Relaxed structures: P63/mmc Ti2AlN(0001) on I4/mmm ZrAl3(101)

9 cells of Ti2AlN(0001) on 2 of ZrAl3(101), with [4-510] along [010]; the film is strained by +2.8% and −0.6% in the plane and −0.5% along its normal. The learned potential PET-MAD placed the film on the substrate, for up to three pairs of terminations. DFT then relaxed up to 6 Å on each side of the interface, with the rest of the substrate held and the rest of the film rigid, and the same atoms of each slab alone.

The interface (54 Al, 18 N, 36 Ti and 12 Zr atoms), relaxed in r2SCAN+rVV10:
120
Lattice="-7.988 0 0 -1.997 -8.8186 0 0 0 38.4" pbc="T T F"
Al -7.989 -2.799 7.234
Al -3.995 -2.799 7.234
Al -5.992 -1.301 7.843
Al -1.998 -1.301 7.843
Zr -5.992 -8.145 8.202
Zr -1.998 -8.145 8.202
Al -7.989 -6.137 8.427
Al -3.995 -6.137 8.427
Zr -5.992 -4.099 8.984
Zr -1.998 -4.099 8.984
Al -7.989 -1.91 9.734
Al -3.996 -1.91 9.734
Al -7.989 -8.559 10.123
Al -3.995 -8.559 10.123
Al -5.993 -6.525 10.5
Al -1.999 -6.525 10.5
Al -7.988 -4.491 10.971
Al -3.994 -4.491 10.971
Al -5.993 -2.394 11.548
Al -1.999 -2.394 11.548
Zr -7.987 -0.166 12.058
Zr -3.993 -0.166 12.058
Al -7.988 -7.01 12.494
Al -3.994 -7.01 12.494
Zr -5.993 -5.039 12.975
Zr -1.988 -5.037 12.965
Al -3.987 -2.866 13.445
Al -7.985 -2.872 13.459
Al -1.99 -0.789 13.905
Al -6 -0.746 13.923
Al -6.096 -7.433 14.479
Al -1.893 -7.421 14.478
Al -3.981 -5.307 15.017
Al -7.967 -5.343 15.06
Al -5.971 -3.315 15.43
Al -1.996 -3.304 15.403
Zr -7.979 -1.119 15.802
Zr -4.02 -1.123 15.77
Al -4.004 -7.869 16.058
Al -7.991 -7.959 16.642
Zr -1.972 -5.901 17.018
Zr -5.921 -6.012 17.072
Al -7.805 -3.823 17.524
Al -4.074 -3.714 17.523
Al -1.925 -1.99 17.789
Al -6.064 -1.681 17.772
Al -5.614 -8.668 18.089
Al -2.605 -8.444 18.078
Ti -3.293 -6.37 19.861
Ti -8.349 -5.358 19.906
Ti -5.517 -4.346 19.875
Ti -7.725 -2.326 19.893
Ti -8.949 -8.277 20.019
Ti -2.571 -3.458 19.97
Ti -4.738 -1.458 20.015
Ti -6.151 -7.281 20.112
Ti -1.933 -0.489 20.16
N -3.797 -4.719 21.049
N -1.56 -6.653 21.08
N -6.664 -5.628 21.117
N -0.869 -3.728 21.074
N -5.998 -2.738 21.102
N -7.295 -8.644 21.178
N -4.438 -7.628 21.168
N -3.096 -1.823 21.182
N -0.183 -0.763 21.176
Ti -2.079 -5.042 22.241
Ti -7.181 -4.032 22.243
Ti -2.717 -7.941 22.288
Ti -7.849 -6.966 22.29
Ti -4.944 -5.976 22.261
Ti -4.295 -3.101 22.267
Ti -1.384 -2.123 22.295
Ti -6.499 -1.123 22.282
Ti -3.625 -0.145 22.33
Al -9.01 -8.27 24.505
Al -6.126 -7.29 24.505
Al -3.241 -6.31 24.505
Al -8.344 -5.33 24.505
Al -5.46 -4.351 24.505
Al -2.575 -3.371 24.505
Al -7.679 -2.391 24.505
Al -4.794 -1.411 24.505
Al -1.91 -0.431 24.505
Ti -2.728 -7.956 26.703
Ti -7.832 -6.976 26.703
Ti -4.947 -5.996 26.703
Ti -2.062 -5.016 26.703
Ti -7.166 -4.037 26.703
Ti -4.281 -3.057 26.703
Ti -1.397 -2.077 26.703
Ti -6.5 -1.097 26.703
Ti -3.616 -0.117 26.703
N -7.314 -8.613 27.85
N -4.43 -7.633 27.85
N -1.545 -6.653 27.85
N -6.649 -5.673 27.85
N -3.764 -4.693 27.85
N -0.88 -3.713 27.85
N -5.983 -2.733 27.85
N -3.098 -1.754 27.85
N -0.214 -0.774 27.85
Ti -9.015 -8.291 29.012
Ti -6.13 -7.311 29.012
Ti -3.246 -6.332 29.012
Ti -8.349 -5.352 29.012
Ti -5.465 -4.372 29.012
Ti -2.58 -3.392 29.012
Ti -7.684 -2.412 29.012
Ti -4.799 -1.432 29.012
Ti -1.915 -0.452 29.012
Al -2.731 -7.989 31.232
Al -7.834 -7.009 31.232
Al -4.95 -6.029 31.232
Al -2.065 -5.049 31.232
Al -7.168 -4.069 31.232
Al -4.284 -3.09 31.232
Al -1.399 -2.11 31.232
Al -6.503 -1.13 31.232
Al -3.618 -0.15 31.232

The strained slab of P63/mmc Ti2AlN(0001) alone (18 Al, 18 N and 36 Ti atoms), relaxed in r2SCAN+rVV10:
72
Lattice="-7.988 0 0 -1.997 -8.8186 0 0 0 25.6" pbc="T T F"
Ti -8.988 -8.294 7.182
Ti -6.103 -7.314 7.182
Ti -3.219 -6.334 7.182
Ti -8.323 -5.354 7.182
Ti -5.438 -4.375 7.181
Ti -2.552 -3.394 7.182
Ti -7.657 -2.414 7.182
Ti -4.773 -1.434 7.182
Ti -1.887 -0.455 7.182
N -7.286 -8.618 8.298
N -4.402 -7.638 8.297
N -1.517 -6.658 8.298
N -6.62 -5.678 8.298
N -3.736 -4.698 8.297
N -0.852 -3.718 8.298
N -5.955 -2.739 8.297
N -3.07 -1.759 8.297
N -0.186 -0.779 8.298
Ti -2.702 -7.963 9.45
Ti -7.805 -6.983 9.45
Ti -4.921 -6.003 9.451
Ti -2.036 -5.024 9.451
Ti -7.139 -4.043 9.45
Ti -4.255 -3.064 9.45
Ti -1.37 -2.084 9.451
Ti -6.474 -1.104 9.451
Ti -3.589 -0.124 9.451
Al -8.981 -8.271 11.683
Al -6.097 -7.291 11.683
Al -3.212 -6.311 11.683
Al -8.316 -5.331 11.683
Al -5.431 -4.351 11.683
Al -2.547 -3.372 11.683
Al -7.65 -2.392 11.683
Al -4.765 -1.412 11.683
Al -1.881 -0.432 11.683
Ti -2.699 -7.957 13.881
Ti -7.803 -6.977 13.881
Ti -4.918 -5.997 13.881
Ti -2.034 -5.017 13.881
Ti -7.137 -4.037 13.881
Ti -4.252 -3.058 13.881
Ti -1.368 -2.078 13.881
Ti -6.471 -1.098 13.881
Ti -3.587 -0.118 13.881
N -7.285 -8.613 15.027
N -4.401 -7.634 15.027
N -1.516 -6.654 15.027
N -6.62 -5.674 15.027
N -3.735 -4.694 15.027
N -0.851 -3.714 15.027
N -5.954 -2.734 15.027
N -3.07 -1.754 15.027
N -0.185 -0.775 15.027
Ti -8.986 -8.292 16.189
Ti -6.101 -7.312 16.189
Ti -3.217 -6.332 16.189
Ti -8.32 -5.353 16.189
Ti -5.436 -4.373 16.189
Ti -2.551 -3.393 16.189
Ti -7.655 -2.413 16.189
Ti -4.77 -1.433 16.189
Ti -1.886 -0.453 16.189
Al -2.702 -7.99 18.409
Al -7.805 -7.01 18.409
Al -4.921 -6.03 18.409
Al -2.036 -5.05 18.409
Al -7.14 -4.07 18.409
Al -4.255 -3.09 18.409
Al -1.371 -2.111 18.409
Al -6.474 -1.131 18.409
Al -3.589 -0.151 18.409

The interface (54 Al, 18 N, 36 Ti and 12 Zr atoms), relaxed in r2SCAN+rVV10:
120
Lattice="-7.988 0 0 -1.997 -8.8186 0 0 0 38.4" pbc="T T F"
Al -5.991 -6.398 7.194
Al -1.997 -6.398 7.194
Al -7.991 -4.35 7.786
Al -3.997 -4.35 7.786
Al -5.993 -2.399 8.304
Al -1.999 -2.399 8.304
Zr -7.99 -0.18 8.647
Zr -3.996 -0.18 8.647
Al -7.989 -6.987 9.07
Al -3.995 -6.987 9.07
Zr -5.993 -5.004 9.752
Zr -1.999 -5.004 9.752
Al -7.99 -2.825 10.192
Al -3.996 -2.825 10.192
Al -5.992 -0.726 10.605
Al -1.998 -0.726 10.605
Al -5.993 -7.479 11.105
Al -1.999 -7.479 11.105
Al -7.988 -5.369 11.648
Al -3.994 -5.369 11.648
Al -5.993 -3.274 12.123
Al -1.999 -3.274 12.123
Zr -7.988 -1.084 12.627
Zr -3.994 -1.084 12.627
Al -7.986 -7.941 13.069
Al -3.993 -7.947 13.08
Zr -5.995 -5.984 13.542
Zr -2 -5.985 13.542
Al -8.014 -3.726 14.021
Al -3.976 -3.729 14.02
Al -6.014 -1.644 14.562
Al -1.99 -1.616 14.613
Al -6.016 -8.388 15.126
Al -1.989 -8.413 15.095
Al -3.995 -6.418 15.502
Al -7.981 -6.304 15.496
Al -5.997 -4.22 15.742
Al -1.992 -4.21 15.835
Zr -4.083 -2.01 16.497
Zr -7.943 -1.921 16.652
Al -4.034 -8.816 17.359
Zr -1.92 -6.915 17.421
Zr -6.03 -6.713 17.461
Al -5.905 -0.081 17.566
Al -3.785 -4.889 17.74
Al -8.176 -4.656 17.853
Al -5.903 -3.373 18.088
Al -2.186 -2.79 18.099
Ti -2.228 -8.578 19.939
Ti -3.152 -0.713 19.908
Ti -7.374 -7.542 19.992
Ti -4.431 -6.611 19.965
Ti -1.598 -5.575 20.039
Ti -6.015 -1.672 20.032
Ti -3.815 -3.605 20.08
Ti -0.808 -2.712 20.139
Ti -6.655 -4.687 20.165
N -5.648 -7.909 21.125
N -1.435 -1.048 21.127
N -2.749 -6.939 21.151
N -7.883 -5.965 21.201
N -4.947 -4.982 21.202
N -2.087 -3.961 21.228
N -7.142 -3.012 21.25
N -4.309 -1.982 21.165
N -6.538 -0.053 21.163
Ti -3.948 -8.241 22.284
Ti -9.056 -7.262 22.307
Ti -6.143 -6.303 22.337
Ti -3.275 -5.304 22.333
Ti -2.609 -2.321 22.332
Ti -7.714 -1.354 22.331
Ti -4.822 -0.379 22.311
Ti -8.38 -4.327 22.383
Ti -5.469 -3.322 22.369
Al -2.227 -8.531 24.558
Al -7.33 -7.551 24.558
Al -4.446 -6.571 24.558
Al -1.561 -5.591 24.558
Al -6.665 -4.612 24.558
Al -3.78 -3.632 24.558
Al -0.896 -2.652 24.558
Al -5.999 -1.672 24.558
Al -3.114 -0.692 24.558
Ti -3.933 -8.217 26.756
Ti -9.036 -7.237 26.756
Ti -6.152 -6.257 26.756
Ti -3.267 -5.277 26.756
Ti -8.371 -4.298 26.756
Ti -5.486 -3.318 26.756
Ti -2.602 -2.338 26.756
Ti -7.705 -1.358 26.756
Ti -4.82 -0.378 26.756
N -5.635 -7.894 27.902
N -2.75 -6.914 27.902
N -7.853 -5.934 27.902
N -4.969 -4.954 27.902
N -2.084 -3.974 27.902
N -7.188 -2.994 27.902
N -4.303 -2.015 27.902
N -1.419 -1.035 27.902
N -6.522 -0.055 27.902
Ti -2.232 -8.552 29.064
Ti -7.335 -7.572 29.064
Ti -4.451 -6.593 29.064
Ti -1.566 -5.613 29.064
Ti -6.67 -4.633 29.064
Ti -3.785 -3.653 29.064
Ti -0.9 -2.673 29.064
Ti -6.004 -1.693 29.064
Ti -3.119 -0.713 29.064
Al -3.936 -8.25 31.284
Al -9.039 -7.27 31.284
Al -6.154 -6.29 31.284
Al -3.27 -5.31 31.284
Al -8.373 -4.33 31.284
Al -5.489 -3.35 31.284
Al -2.604 -2.371 31.284
Al -7.708 -1.391 31.284
Al -4.823 -0.411 31.284

The interface (54 Al, 18 N, 36 Ti and 12 Zr atoms), relaxed in r2SCAN+rVV10:
120
Lattice="-7.988 0 0 -1.997 -8.8186 0 0 0 38.4" pbc="T T F"
Al -7.991 -8.24 7.15
Al -3.997 -8.24 7.15
Al -5.992 -6.434 7.539
Al -1.998 -6.434 7.539
Al -7.989 -4.441 8.096
Al -3.995 -4.441 8.096
Al -5.993 -2.404 8.665
Al -1.999 -2.404 8.665
Zr -7.989 -0.17 9.088
Zr -3.995 -0.17 9.088
Al -7.99 -6.982 9.565
Al -3.996 -6.982 9.565
Zr -5.992 -5.024 10.085
Zr -1.998 -5.024 10.085
Al -7.987 -2.826 10.542
Al -3.993 -2.826 10.542
Al -5.991 -0.755 11.01
Al -1.997 -0.755 11.01
Al -5.995 -7.472 11.52
Al -2.001 -7.472 11.52
Al -7.988 -5.332 12.032
Al -3.994 -5.332 12.032
Al -5.991 -3.279 12.502
Al -1.997 -3.279 12.502
Zr -7.966 -1.107 13.052
Zr -3.98 -1.102 13.051
Al -3.975 -7.962 13.443
Al -7.98 -7.958 13.455
Zr -5.984 -5.984 13.892
Zr -1.984 -5.968 13.908
Al -7.982 -3.738 14.431
Al -3.965 -3.752 14.453
Al -1.96 -1.704 15.041
Al -5.95 -1.666 15.068
Al -5.948 -8.465 15.444
Al -1.97 -8.466 15.479
Al -7.968 -6.361 15.806
Al -3.961 -6.381 15.777
Al -6.013 -4.18 16.236
Al -1.985 -4.176 16.361
Zr -3.883 -1.977 17.131
Zr -7.937 -2.009 17.164
Al -3.877 -8.815 17.616
Zr -5.931 -6.867 17.647
Al -5.932 -0.058 17.589
Zr -1.957 -6.796 17.685
Al -4.155 -4.77 17.923
Al -7.868 -4.756 18.012
Ti -5.239 -2.248 19.95
Ti -3.692 -7.101 20.021
Ti -2.345 -1.291 20.014
Ti -7.495 -0.275 19.988
Ti -6.546 -8.163 20.078
Ti -8.719 -6.186 20.147
Ti -5.893 -5.206 20.082
Ti -2.904 -4.183 20.065
Ti -8.113 -3.197 20.123
N -5.766 -0.64 21.145
N -4.848 -8.478 21.174
N -1.976 -7.479 21.226
N -7.031 -6.519 21.245
N -4.159 -5.492 21.203
N -1.268 -4.543 21.237
N -6.399 -3.544 21.171
N -3.53 -2.571 21.159
N -0.645 -1.571 21.194
Ti -3.16 -8.785 22.335
Ti -4.695 -3.869 22.33
Ti -6.91 -1.911 22.321
Ti -4.045 -0.961 22.326
Ti -8.254 -7.836 22.352
Ti -5.341 -6.836 22.355
Ti -2.481 -5.848 22.359
Ti -7.57 -4.865 22.375
Ti -1.826 -2.896 22.36
Al -6.538 -8.108 24.572
Al -3.653 -7.129 24.572
Al -8.757 -6.149 24.572
Al -5.872 -5.169 24.572
Al -2.987 -4.189 24.572
Al -8.091 -3.209 24.572
Al -5.206 -2.229 24.572
Al -2.322 -1.25 24.572
Al -7.425 -0.27 24.572
Ti -3.14 -8.774 26.77
Ti -8.244 -7.795 26.77
Ti -5.359 -6.815 26.77
Ti -2.475 -5.835 26.77
Ti -7.578 -4.855 26.77
Ti -4.693 -3.875 26.77
Ti -1.809 -2.895 26.77
Ti -6.912 -1.915 26.77
Ti -4.028 -0.935 26.77
N -4.842 -8.451 27.917
N -1.957 -7.471 27.917
N -7.061 -6.491 27.917
N -4.176 -5.511 27.917
N -1.292 -4.532 27.917
N -6.395 -3.552 27.917
N -3.511 -2.572 27.917
N -0.626 -1.592 27.917
N -5.729 -0.612 27.917
Ti -6.543 -8.13 29.078
Ti -3.658 -7.15 29.078
Ti -8.761 -6.17 29.078
Ti -5.877 -5.19 29.078
Ti -2.992 -4.21 29.078
Ti -8.096 -3.23 29.078
Ti -5.211 -2.251 29.078
Ti -2.327 -1.271 29.078
Ti -7.43 -0.291 29.078
Al -3.143 -8.807 31.298
Al -8.246 -7.827 31.298
Al -5.362 -6.847 31.298
Al -2.477 -5.867 31.298
Al -7.581 -4.888 31.298
Al -4.696 -3.908 31.298
Al -1.812 -2.928 31.298
Al -6.915 -1.948 31.298
Al -4.03 -0.968 31.298
